Relaxed structures from a DFT study of gaseous Hf(NH2)(NMe2)3; name: amidotris(dimethylamido)hafnium

They can include metastable forms and fragments. An ion may have rearranged or come apart. Learned potentials proposed many of the starting structures.

The neutral form of Hf(NH2)(NMe2)3 (6 C, 20 H, 1 Hf and 4 N atoms, singlet), relaxed in ωB97X-D3(BJ):
31
pbc="F F F"
Hf 0.437 -0.338 -0.048
N 2.027 -1.633 -0.339
H 1.994 -2.556 -0.75
H 2.98 -1.455 -0.049
C -1.61 -2.358 -0.477
N -1.256 -1.34 0.493
C -2.139 -1.293 1.634
H -1.578 -3.381 -0.052
H -0.906 -2.342 -1.333
H -2.622 -2.199 -0.901
H -3.184 -1.069 1.338
H -2.155 -2.254 2.187
H -1.816 -0.507 2.335
C 1.263 0.381 2.658
N 0.971 1.009 1.382
C 1.116 2.446 1.399
H 2.304 0.567 2.99
H 0.586 0.731 3.462
H 1.142 -0.718 2.588
H 0.881 2.863 0.408
H 2.147 2.754 1.664
H 0.435 2.92 2.135
C 1.086 1.153 -2.635
N 0.019 0.685 -1.773
C -1.296 0.964 -2.312
H 1.044 0.688 -3.64
H 1.05 2.252 -2.778
H 2.071 0.906 -2.202
H -1.467 2.051 -2.441
H -1.445 0.491 -3.305
H -2.079 0.581 -1.637

The cation of Hf(NH2)(NMe2)3 (6 C, 20 H, 1 Hf and 4 N atoms, charge +1, doublet), relaxed in ωB97X-D3(BJ):
31
pbc="F F F"
Hf 0.733 -0.207 -0.116
N 2.193 -1.614 -0.135
H 2.574 -2.116 -0.928
H 2.765 -1.847 0.671
C -2.418 -0.668 0.352
N -1.127 -1.295 0.491
C -1.141 -2.596 1.113
H -3.096 -1.324 -0.222
H -2.331 0.298 -0.163
H -2.87 -0.521 1.349
H -1.601 -2.526 2.116
H -1.768 -3.285 0.518
H -0.125 -3.001 1.19
C 1.713 0.975 2.577
N 0.831 1.073 1.423
C -0.015 2.258 1.435
H 2.404 1.835 2.628
H 1.137 0.944 3.519
H 2.324 0.06 2.522
H -0.677 2.273 0.551
H 0.581 3.187 1.416
H -0.659 2.283 2.332
C 0.37 -0.514 -2.918
N 0.213 0.527 -1.904
C -0.225 1.799 -2.451
H -0.578 -0.711 -3.449
H 1.141 -0.255 -3.664
H 0.678 -1.472 -2.451
H 0.489 2.176 -3.204
H -1.212 1.708 -2.94
H -0.302 2.557 -1.657

The anion of Hf(NH2)(NMe2)3 (6 C, 20 H, 1 Hf and 4 N atoms, charge -1, doublet), relaxed in ωB97X-D3(BJ):
31
pbc="F F F"
Hf -0.04 -0.165 0.568
N 1.017 -1.862 1.193
H 0.596 -2.772 1.335
H 2.015 -1.931 1.333
C -3.185 -1.152 0.836
N -1.868 -1.206 0.263
C -1.778 -2.246 -0.737
H -3.97 -0.936 0.073
H -3.232 -0.361 1.6
H -3.477 -2.113 1.323
H -1.97 -3.261 -0.318
H -2.507 -2.104 -1.568
H -0.772 -2.268 -1.192
C 1.582 2.545 0.831
N 1.397 1.206 1.336
C 2.061 1.049 2.608
H 1.2 3.32 1.533
H 2.658 2.78 0.653
H 1.049 2.678 -0.124
H 1.9 0.035 3.008
H 1.69 1.768 3.374
H 3.161 1.211 2.527
C 1.447 0.647 -2.042
N 0.155 0.465 -1.428
C -0.916 0.612 -2.381
H 1.637 -0.09 -2.856
H 1.561 1.657 -2.498
H 2.248 0.533 -1.294
H -0.927 1.622 -2.849
H -0.842 -0.122 -3.218
H -1.889 0.46 -1.888
